Relaxed structures: P4/nmm Bi2OS2(001) on P63/mmc WSe2(0001)

3 cells of Bi2OS2(001) on 5 of WSe2(0001), with [110] along [1-100]; the film is strained by +2.3% and −1.6% in the plane and +0.0% along its normal. The learned potential PET-MAD placed the film on the substrate, for up to three pairs of terminations. DFT then relaxed up to 6 Å on each side of the interface, with the rest of the substrate held and the rest of the film rigid, and the same atoms of each slab alone.

The strained slab of P4/nmm Bi2OS2(001) alone (24 Bi, 12 O and 24 S atoms), relaxed in r2SCAN+rVV10:
60
Lattice="0 5.7146 0 -8.2483 -2.8573 0 0 0 38.4" pbc="T T F"
S -7.527 0.389 6.829
S -2.027 0.389 6.828
S -4.778 3.246 6.827
Bi -4.787 0.207 7.185
Bi -7.537 3.065 7.185
Bi -2.039 3.064 7.186
S -4.782 0.243 9.673
S -7.533 3.099 9.672
S -2.033 3.1 9.674
Bi -7.533 0.245 11.009
Bi -2.034 0.245 11.009
Bi -4.784 3.102 11.009
O -6.16 -1.186 12.258
O -6.159 1.673 12.258
O -3.411 1.671 12.258
O -0.66 1.673 12.258
O -3.409 4.531 12.258
O -0.661 4.528 12.258
Bi -4.781 0.245 13.509
Bi -7.53 3.102 13.509
Bi -2.032 3.102 13.509
S -7.532 0.242 14.864
S -2.034 0.243 14.864
S -4.783 3.1 14.864
Bi -7.534 0.242 17.367
Bi -2.035 0.242 17.367
Bi -4.785 3.099 17.367
S -4.785 0.243 17.729
S -7.534 3.1 17.729
S -2.035 3.1 17.729
S -7.531 0.246 20.705
S -2.032 0.246 20.705
S -4.781 3.103 20.705
Bi -4.782 0.243 21.068
Bi -7.531 3.1 21.068
Bi -2.032 3.1 21.068
S -4.783 0.245 23.572
S -7.532 3.102 23.572
S -2.033 3.102 23.572
Bi -7.533 0.245 24.926
Bi -2.034 0.245 24.926
Bi -4.784 3.102 24.926
O -6.16 -1.186 26.176
O -6.159 1.673 26.176
O -3.411 1.671 26.176
O -0.66 1.673 26.176
O -3.409 4.531 26.176
O -0.661 4.528 26.176
Bi -4.781 0.245 27.426
Bi -7.53 3.102 27.426
Bi -2.032 3.102 27.426
S -7.534 0.242 28.755
S -2.035 0.242 28.755
S -4.785 3.099 28.755
Bi -7.544 0.24 31.241
Bi -2.045 0.24 31.241
Bi -4.794 3.098 31.241
S -7.529 -2.595 31.573
S -4.78 0.263 31.573
S -2.03 3.12 31.573
